Relaxed structures: In0.375Ga0.625As0.125Sb0.875/AlSb on GaSb(001)

Each layer is strained to the substrate's lattice, and an alloy is one quasirandom cell.

A superlattice of the two layers (Al24As4Ga15In9Sb44), relaxed in r2SCAN:
96
Lattice="8.6394 0 0 0 8.6394 0 0 0 37.582" pbc="T T T"
In 4.419 0.009 0.895
In 8.531 0.008 0.902
Ga 4.43 4.313 0.867
In 8.535 4.31 0.898
Sb 2.269 4.305 2.403
As 6.367 4.311 2.425
Sb 2.159 0.018 2.522
As 6.47 0.011 2.542
Ga 6.437 6.452 3.808
Ga 6.436 2.191 3.856
Ga 2.191 6.446 3.936
Ga 2.191 2.198 3.998
Sb 8.61 6.391 5.335
Sb 8.606 2.263 5.412
Sb 4.341 6.477 5.444
Sb 4.344 2.159 5.522
Ga 4.332 4.355 7.011
Ga 8.625 4.366 7
Ga 4.331 8.6 7.019
In 8.63 8.613 7.019
Sb 2.16 4.401 8.536
Sb 6.479 4.408 8.534
Sb 6.376 8.552 8.648
Sb 2.264 8.558 8.654
In 6.44 2.2 10.213
Ga 2.202 6.438 10.234
Ga 6.446 6.44 10.201
In 2.21 2.201 10.267
Sb 8.618 6.472 11.695
Sb 4.354 6.368 11.824
Sb 8.615 2.15 11.9
Sb 4.359 2.274 12.031
In 8.541 4.373 13.539
In 4.414 8.584 13.54
In 8.538 8.57 13.544
Ga 4.426 4.378 13.588
Sb 2.24 4.357 15.097
As 6.399 4.355 15.103
Sb 2.159 8.609 15.173
As 6.472 8.612 15.179
Ga 6.455 2.178 16.465
Ga 6.455 6.467 16.513
Ga 2.173 2.183 16.604
Ga 2.173 6.461 16.676
Sb 4.35 2.163 18.098
Sb 8.601 2.182 18.059
Sb 4.357 6.477 18.142
Sb 8.595 6.459 18.103
Al 8.611 0.011 19.617
Al 4.344 0.011 19.664
Al 4.344 4.309 19.669
Al 8.609 4.31 19.658
Sb 2.146 0.006 21.175
Sb 6.49 0.008 21.228
Sb 2.154 4.313 21.19
Sb 6.48 4.312 21.246
Al 2.154 6.483 22.743
Al 2.154 2.156 22.755
Al 6.481 2.155 22.793
Al 6.481 6.483 22.779
Sb 0.007 2.158 24.332
Sb 4.309 2.157 24.326
Sb 0.007 6.48 24.322
Sb 4.309 6.481 24.317
Al 0.002 4.321 25.883
Al 4.316 4.321 25.881
Al 0.002 8.637 25.883
Al 4.315 8.637 25.882
Sb 2.158 4.32 27.441
Sb 6.48 4.32 27.441
Sb 2.159 8.637 27.437
Sb 6.479 8.638 27.437
Al 2.156 2.156 28.992
Al 6.483 2.156 29.001
Al 2.157 6.481 28.993
Al 6.483 6.481 29.002
Sb 4.313 2.157 30.546
Sb 4.313 6.481 30.546
Sb 0.007 2.149 30.562
Sb 0.007 6.489 30.562
Al 0.014 4.32 32.104
Al 4.308 4.32 32.097
Al 0.014 8.638 32.144
Al 4.308 8.638 32.105
Sb 6.478 4.322 33.625
Sb 2.165 4.321 33.679
Sb 2.184 8.637 33.715
Sb 6.46 8.636 33.659
Al 6.463 2.175 35.186
Al 6.464 6.464 35.198
Al 2.185 2.176 35.264
Al 2.185 6.462 35.272
Sb 8.607 2.158 36.721
Sb 8.609 6.479 36.738
Sb 4.364 2.244 36.805
Sb 4.362 6.399 36.82
